Relaxed structures from a DFT study of the reaction GeH4(g) → GeH3* + H* (dissociative adsorption) at the two atoms of one dimer (bare Ge and bare Ge) on clean Ge(001)-2×1, strained by −1.5% in its plane

They can include metastable forms and reference structures, such as a clean host or a free molecule. Learned potentials proposed many of the starting structures, and made any amorphous part.

A slab (Ge113H36), relaxed in r2SCAN+rVV10 with the first 64 atoms held:
149
Lattice="15.761 0 0 0 15.761 0 0 0 25" pbc="T T F"
H 1.97 0.81 6
H 5.91 0.81 6
H 9.851 0.81 6
H 13.791 0.81 6
H 1.97 3.13 6
H 5.91 3.13 6
H 9.851 3.13 6
H 13.791 3.13 6
H 1.97 4.751 6
H 5.91 4.751 6
H 9.851 4.751 6
H 13.791 4.751 6
H 1.97 7.07 6
H 5.91 7.07 6
H 9.851 7.07 6
H 13.791 7.07 6
H 1.97 8.691 6
H 5.91 8.691 6
H 9.851 8.691 6
H 13.791 8.691 6
H 1.97 11.01 6
H 5.91 11.01 6
H 9.851 11.01 6
H 13.791 11.01 6
H 1.97 12.631 6
H 5.91 12.631 6
H 9.851 12.631 6
H 13.791 12.631 6
H 1.97 14.951 6
H 5.91 14.951 6
H 9.851 14.951 6
H 13.791 14.951 6
Ge 1.97 1.97 7.013
Ge 5.91 1.97 7.013
Ge 9.851 1.97 7.013
Ge 13.791 1.97 7.013
Ge 1.97 5.91 7.013
Ge 5.91 5.91 7.013
Ge 9.851 5.91 7.013
Ge 13.791 5.91 7.013
Ge 1.97 9.851 7.013
Ge 5.91 9.851 7.013
Ge 9.851 9.851 7.013
Ge 13.791 9.851 7.013
Ge 1.97 13.791 7.013
Ge 5.91 13.791 7.013
Ge 9.851 13.791 7.013
Ge 13.791 13.791 7.013
Ge 0 1.97 8.442
Ge 3.94 1.97 8.442
Ge 7.88 1.97 8.442
Ge 11.821 1.97 8.442
Ge 0 5.91 8.442
Ge 3.94 5.91 8.442
Ge 7.88 5.91 8.442
Ge 11.821 5.91 8.442
Ge 0 9.851 8.442
Ge 3.94 9.851 8.442
Ge 7.88 9.851 8.442
Ge 11.821 9.851 8.442
Ge 0 13.791 8.442
Ge 3.94 13.791 8.442
Ge 7.88 13.791 8.442
Ge 11.821 13.791 8.442
Ge 4.001 0 9.868
Ge 7.868 0.003 9.861
Ge 11.881 -0.001 9.871
Ge 15.746 0 9.867
Ge 3.955 3.94 9.866
Ge 7.821 3.941 9.87
Ge 11.832 3.94 9.866
Ge 15.698 3.94 9.87
Ge 4.001 7.88 9.868
Ge 7.867 7.878 9.861
Ge 11.881 7.881 9.871
Ge 15.746 7.881 9.867
Ge 3.954 11.82 9.865
Ge 7.821 11.821 9.866
Ge 11.834 11.82 9.864
Ge 15.7 11.821 9.869
Ge 1.997 0 11.209
Ge 9.873 0.002 11.207
Ge 1.943 3.939 11.207
Ge 9.824 3.939 11.214
Ge 1.997 7.881 11.209
Ge 9.872 7.878 11.206
Ge 1.943 11.819 11.208
Ge 9.824 11.82 11.205
Ge 5.945 0.003 11.376
Ge 5.881 3.941 11.383
Ge 13.757 3.94 11.384
Ge 5.944 7.877 11.376
Ge 13.822 7.884 11.387
Ge 5.881 11.821 11.378
Ge 13.76 11.821 11.382
Ge 13.822 15.757 11.387
Ge 1.972 1.97 12.617
Ge 9.853 1.968 12.621
Ge 1.972 5.909 12.613
Ge 9.854 5.911 12.618
Ge 9.856 9.845 12.605
Ge 1.973 9.851 12.619
Ge 1.974 13.789 12.616
Ge 9.857 13.795 12.603
Ge 5.925 9.846 12.843
Ge 5.925 13.796 12.844
Ge 5.915 1.97 12.854
Ge 13.79 1.969 12.857
Ge 5.915 5.911 12.856
Ge 13.79 5.911 12.858
Ge 13.791 9.856 12.862
Ge 13.791 13.785 12.863
Ge 3.867 1.839 14.214
Ge 11.747 1.835 14.224
Ge 0.077 2.105 14.216
Ge 7.96 2.102 14.221
Ge 0.079 5.774 14.214
Ge 7.962 5.778 14.219
Ge 3.865 6.045 14.213
Ge 11.745 6.048 14.223
Ge 3.88 9.706 14.203
Ge 11.724 9.722 14.193
Ge 0.082 9.986 14.223
Ge 7.967 9.992 14.207
Ge 7.969 13.649 14.205
Ge 0.084 13.655 14.221
Ge 3.879 13.94 14.202
Ge 11.723 13.922 14.194
Ge 0.982 0.002 15.016
Ge 2.962 3.942 15.017
Ge 10.84 3.941 15.023
Ge 0.981 7.878 15.016
Ge 8.866 7.886 15.012
Ge 3.013 11.823 14.994
Ge 8.866 15.756 15.012
Ge 10.864 11.822 15.107
Ge 11.244 7.898 15.848
Ge 0.649 11.821 15.843
Ge 11.243 15.746 15.849
Ge 3.362 0.002 15.853
Ge 0.584 3.94 15.857
Ge 8.459 3.941 15.859
Ge 3.361 7.881 15.853
Ge 8.422 11.821 15.873
H 13.618 10.554 17.041
H 11.488 11.819 16.96
H 13.614 13.086 17.083
Ge 12.952 11.81 17.564
H 12.747 11.784 19.07

A slab (Ge113H36), relaxed in r2SCAN+rVV10 with the first 64 atoms held:
149
Lattice="15.761 0 0 0 15.761 0 0 0 25" pbc="T T F"
H 1.97 0.81 6
H 5.91 0.81 6
H 9.851 0.81 6
H 13.791 0.81 6
H 1.97 3.13 6
H 5.91 3.13 6
H 9.851 3.13 6
H 13.791 3.13 6
H 1.97 4.751 6
H 5.91 4.751 6
H 9.851 4.751 6
H 13.791 4.751 6
H 1.97 7.07 6
H 5.91 7.07 6
H 9.851 7.07 6
H 13.791 7.07 6
H 1.97 8.691 6
H 5.91 8.691 6
H 9.851 8.691 6
H 13.791 8.691 6
H 1.97 11.01 6
H 5.91 11.01 6
H 9.851 11.01 6
H 13.791 11.01 6
H 1.97 12.631 6
H 5.91 12.631 6
H 9.851 12.631 6
H 13.791 12.631 6
H 1.97 14.951 6
H 5.91 14.951 6
H 9.851 14.951 6
H 13.791 14.951 6
Ge 1.97 1.97 7.013
Ge 5.91 1.97 7.013
Ge 9.851 1.97 7.013
Ge 13.791 1.97 7.013
Ge 1.97 5.91 7.013
Ge 5.91 5.91 7.013
Ge 9.851 5.91 7.013
Ge 13.791 5.91 7.013
Ge 1.97 9.851 7.013
Ge 5.91 9.851 7.013
Ge 9.851 9.851 7.013
Ge 13.791 9.851 7.013
Ge 1.97 13.791 7.013
Ge 5.91 13.791 7.013
Ge 9.851 13.791 7.013
Ge 13.791 13.791 7.013
Ge 0 1.97 8.442
Ge 3.94 1.97 8.442
Ge 7.88 1.97 8.442
Ge 11.821 1.97 8.442
Ge 0 5.91 8.442
Ge 3.94 5.91 8.442
Ge 7.88 5.91 8.442
Ge 11.821 5.91 8.442
Ge 0 9.851 8.442
Ge 3.94 9.851 8.442
Ge 7.88 9.851 8.442
Ge 11.821 9.851 8.442
Ge 0 13.791 8.442
Ge 3.94 13.791 8.442
Ge 7.88 13.791 8.442
Ge 11.821 13.791 8.442
Ge 4.003 0 9.869
Ge 7.867 0 9.866
Ge 11.88 0 9.869
Ge 15.747 0 9.865
Ge 3.953 3.94 9.866
Ge 7.822 3.941 9.872
Ge 11.834 3.938 9.862
Ge 15.698 3.941 9.869
Ge 4.001 7.88 9.868
Ge 7.867 7.881 9.865
Ge 11.881 7.88 9.866
Ge 15.747 7.881 9.865
Ge 3.954 11.82 9.865
Ge 7.822 11.82 9.87
Ge 11.837 11.822 9.862
Ge 15.699 11.821 9.869
Ge 1.997 0.002 11.207
Ge 9.877 0.002 11.211
Ge 1.941 3.941 11.207
Ge 9.829 3.94 11.211
Ge 1.997 7.88 11.208
Ge 9.879 7.881 11.206
Ge 1.943 11.819 11.209
Ge 9.831 11.822 11.205
Ge 5.942 0.001 11.385
Ge 13.82 0 11.381
Ge 5.879 3.939 11.383
Ge 13.756 3.941 11.38
Ge 5.94 7.879 11.382
Ge 13.82 7.881 11.378
Ge 5.879 11.819 11.383
Ge 13.758 11.821 11.381
Ge 1.968 1.972 12.615
Ge 9.849 1.971 12.62
Ge 1.968 5.91 12.616
Ge 9.85 5.91 12.609
Ge 1.967 9.849 12.618
Ge 9.848 9.855 12.605
Ge 1.969 13.792 12.612
Ge 9.851 13.791 12.614
Ge 5.909 1.971 12.859
Ge 13.785 1.97 12.852
Ge 5.907 5.909 12.857
Ge 13.777 5.912 12.852
Ge 5.91 9.849 12.855
Ge 13.779 9.849 12.851
Ge 5.909 13.789 12.856
Ge 13.787 13.791 12.854
Ge 3.858 1.839 14.217
Ge 11.741 1.838 14.219
Ge 0.072 2.101 14.21
Ge 7.956 2.106 14.222
Ge 0.067 5.772 14.206
Ge 7.971 5.772 14.189
Ge 3.86 6.039 14.219
Ge 11.733 6.057 14.22
Ge 3.862 9.718 14.218
Ge 11.733 9.703 14.213
Ge 0.068 9.984 14.21
Ge 7.975 9.983 14.186
Ge 0.075 13.657 14.212
Ge 7.958 13.657 14.214
Ge 3.859 13.924 14.214
Ge 11.741 13.928 14.216
Ge 0.979 -0.001 15.015
Ge 8.861 0 15.021
Ge 2.944 3.939 15.022
Ge 10.841 3.946 15.015
Ge 0.963 7.877 15.013
Ge 2.953 11.82 15.018
Ge 10.844 11.817 15.007
Ge 8.81 7.878 15.099
Ge 8.463 3.954 15.848
Ge 3.341 7.878 15.847
Ge 8.464 11.81 15.838
Ge 3.356 0 15.856
Ge 11.24 0.001 15.859
Ge 0.559 3.94 15.852
Ge 11.245 7.884 15.885
Ge 0.571 11.818 15.852
H 7.906 7.729 16.84
H 6.104 9.406 17.182
Ge 7.045 8.478 17.924
H 6.314 7.373 18.664
H 8.032 9.223 18.801

A slab (Ge113H36), relaxed in r2SCAN+rVV10 with the first 64 atoms held:
149
Lattice="15.761 0 0 0 15.761 0 0 0 25" pbc="T T F"
H 1.97 0.81 6
H 5.91 0.81 6
H 9.851 0.81 6
H 13.791 0.81 6
H 1.97 3.13 6
H 5.91 3.13 6
H 9.851 3.13 6
H 13.791 3.13 6
H 1.97 4.751 6
H 5.91 4.751 6
H 9.851 4.751 6
H 13.791 4.751 6
H 1.97 7.07 6
H 5.91 7.07 6
H 9.851 7.07 6
H 13.791 7.07 6
H 1.97 8.691 6
H 5.91 8.691 6
H 9.851 8.691 6
H 13.791 8.691 6
H 1.97 11.01 6
H 5.91 11.01 6
H 9.851 11.01 6
H 13.791 11.01 6
H 1.97 12.631 6
H 5.91 12.631 6
H 9.851 12.631 6
H 13.791 12.631 6
H 1.97 14.951 6
H 5.91 14.951 6
H 9.851 14.951 6
H 13.791 14.951 6
Ge 1.97 1.97 7.013
Ge 5.91 1.97 7.013
Ge 9.851 1.97 7.013
Ge 13.791 1.97 7.013
Ge 1.97 5.91 7.013
Ge 5.91 5.91 7.013
Ge 9.851 5.91 7.013
Ge 13.791 5.91 7.013
Ge 1.97 9.851 7.013
Ge 5.91 9.851 7.013
Ge 9.851 9.851 7.013
Ge 13.791 9.851 7.013
Ge 1.97 13.791 7.013
Ge 5.91 13.791 7.013
Ge 9.851 13.791 7.013
Ge 13.791 13.791 7.013
Ge 0 1.97 8.442
Ge 3.94 1.97 8.442
Ge 7.88 1.97 8.442
Ge 11.821 1.97 8.442
Ge 0 5.91 8.442
Ge 3.94 5.91 8.442
Ge 7.88 5.91 8.442
Ge 11.821 5.91 8.442
Ge 0 9.851 8.442
Ge 3.94 9.851 8.442
Ge 7.88 9.851 8.442
Ge 11.821 9.851 8.442
Ge 0 13.791 8.442
Ge 3.94 13.791 8.442
Ge 7.88 13.791 8.442
Ge 11.821 13.791 8.442
Ge 4.003 0 9.869
Ge 7.868 0 9.866
Ge 11.881 0 9.869
Ge 15.747 0 9.866
Ge 3.954 3.94 9.866
Ge 7.821 3.941 9.871
Ge 11.832 3.938 9.863
Ge 15.697 3.94 9.869
Ge 4.002 7.88 9.868
Ge 7.868 7.881 9.865
Ge 11.88 7.88 9.867
Ge 15.748 7.881 9.865
Ge 3.955 11.82 9.866
Ge 7.822 11.821 9.87
Ge 11.836 11.823 9.862
Ge 15.699 11.821 9.87
Ge 1.998 0.001 11.208
Ge 9.877 0.002 11.211
Ge 1.941 3.94 11.207
Ge 9.828 3.941 11.212
Ge 1.998 7.882 11.208
Ge 9.878 7.881 11.206
Ge 1.943 11.82 11.209
Ge 9.831 11.823 11.206
Ge 5.943 0.001 11.384
Ge 13.821 -0.001 11.382
Ge 5.879 3.94 11.383
Ge 13.755 3.941 11.381
Ge 5.941 7.878 11.381
Ge 13.82 7.881 11.379
Ge 5.88 11.819 11.383
Ge 13.758 11.821 11.381
Ge 1.968 1.971 12.617
Ge 9.85 1.971 12.62
Ge 1.964 5.91 12.613
Ge 9.847 5.911 12.611
Ge 1.968 9.85 12.619
Ge 9.849 9.856 12.605
Ge 1.969 13.791 12.613
Ge 9.85 13.792 12.615
Ge 5.91 1.971 12.858
Ge 13.785 1.97 12.852
Ge 5.907 5.91 12.857
Ge 13.776 5.912 12.852
Ge 5.911 9.848 12.854
Ge 13.78 9.85 12.852
Ge 5.911 13.79 12.856
Ge 13.787 13.79 12.855
Ge 3.861 1.837 14.217
Ge 11.741 1.838 14.221
Ge 0.071 2.1 14.213
Ge 7.957 2.105 14.221
Ge 0.066 5.772 14.207
Ge 7.968 5.771 14.192
Ge 3.857 6.039 14.213
Ge 11.732 6.057 14.219
Ge 3.865 9.714 14.218
Ge 11.733 9.705 14.213
Ge 0.069 9.985 14.211
Ge 7.975 9.981 14.184
Ge 0.076 13.655 14.213
Ge 7.958 13.655 14.217
Ge 3.861 13.924 14.213
Ge 11.741 13.926 14.218
Ge 8.86 -0.001 15.022
Ge 2.948 3.937 15.019
Ge 10.84 3.946 15.015
Ge 0.962 7.876 15.011
Ge 2.96 11.819 15.015
Ge 10.839 11.817 15.007
Ge 0.977 15.759 15.016
Ge 8.81 7.876 15.1
Ge 8.461 3.952 15.848
Ge 3.34 7.874 15.848
Ge 8.463 11.807 15.839
Ge 11.24 0 15.86
Ge 0.564 3.939 15.853
Ge 11.246 7.884 15.883
Ge 0.58 11.818 15.853
Ge 3.357 15.759 15.855
H 7.963 7.753 16.865
H 6.094 9.362 17.169
Ge 7.046 8.462 17.932
H 6.334 7.328 18.646
H 7.984 9.232 18.841
